Relaxed point defects in Li2GeO3 (Cmc21)

Each is one defect in a periodic cell, named by the atoms that it adds and removes. Nearby atoms may have rearranged, and its site needn't be the most stable one. Unless it was free, the lattice is the bulk crystal's, which may come from another functional.

One Ge vacancy (Ge15Li32O48, net moment 2 μB), relaxed in r2SCAN:
95
Lattice="0 10.8955 0 9.5823 -5.4477 0 0 16.3432 -9.7057" pbc="T T T"
Li 6.463 15.468 -9.655
Ge 4.777 18.077 -9.685
Li 3.119 20.916 -9.655
Ge 4.805 23.525 -9.685
Li 3.069 15.443 -9.647
Li 6.513 20.89 -9.647
Ge 0 26.224 -9.562
O 4.843 12.866 -7.879
O 0 15.473 -7.851
O 4.739 18.313 -7.879
O 0 21.11 -7.914
O 6.253 9.876 -7.722
O 1.494 12.635 -7.728
O 8.979 12.756 -7.658
O 3.329 15.323 -7.722
O 6.246 15.359 -7.72
O 8.089 18.082 -7.728
O 0.603 18.204 -7.658
O 3.337 20.807 -7.72
Ge 0 22.836 -7.275
Li 8.01 9.104 -7.201
Li 6.327 11.642 -7.182
Li 3.113 11.786 -7.22
Li 1.573 14.552 -7.201
Ge 4.793 14.574 -7.25
Li 7.93 14.776 -7.233
Li 3.255 17.089 -7.182
Li 6.469 17.233 -7.22
Ge 4.789 20.021 -7.25
Li 1.652 20.223 -7.233
O 4.787 8.899 -5.455
O 0 11.634 -5.472
O 4.795 14.346 -5.455
O 1.473 9.159 -5.368
O 8.109 14.607 -5.368
O 6.253 6.427 -5.28
O 3.33 11.875 -5.28
O 6.271 11.895 -5.326
O 3.312 17.343 -5.326
O 8.128 9.163 -5.24
O 1.455 14.611 -5.24
O 0 17.185 -5.034
Ge 0 9.907 -4.893
Li 6.474 4.569 -4.791
Ge 4.782 7.189 -4.831
Li 1.606 7.27 -4.756
Li 7.907 7.341 -4.766
Li 3.109 10.017 -4.791
Li 6.52 10.042 -4.777
Ge 4.8 12.637 -4.831
Li 7.976 12.718 -4.756
Li 1.676 12.789 -4.766
Ge 0 15.468 -4.844
Li 3.062 15.489 -4.777
O 0 10.12 -3.1
O 4.791 7.418 -3.032
O 4.792 12.866 -3.032
O 6.256 4.437 -2.874
O 3.326 4.453 -2.854
O 3.326 9.885 -2.874
O 6.257 9.901 -2.854
O 0 15.527 -2.946
O 8.077 1.742 -2.801
O 8.102 7.149 -2.769
O 1.505 7.19 -2.801
O 1.48 12.597 -2.769
Ge 0 6.398 -2.53
Li 1.636 3.627 -2.426
Ge 4.79 3.682 -2.409
Li 6.432 6.264 -2.396
Ge 4.792 9.13 -2.409
Li 7.946 9.075 -2.426
Li 3.151 11.712 -2.396
Ge 0 11.784 -2.413
Li 6.485 0.852 -2.336
Li 7.919 3.568 -2.338
Li 3.097 6.299 -2.336
Li 1.664 9.016 -2.338
O 0 6.185 -0.659
O 4.779 3.436 -0.608
O 4.803 8.884 -0.608
O 0 11.597 -0.622
Li 7.935 -3.619 -0.502
Li 1.647 1.828 -0.502
O 8.119 3.728 -0.475
O 1.464 9.176 -0.475
O 8.114 -1.761 -0.386
O 3.301 0.969 -0.413
O 6.24 0.967 -0.417
O 1.468 3.687 -0.386
O 3.342 6.415 -0.417
O 6.281 6.417 -0.413
Li 7.923 1.883 -0.003
Ge 0 4.517 -0.029
Li 1.659 7.331 -0.003
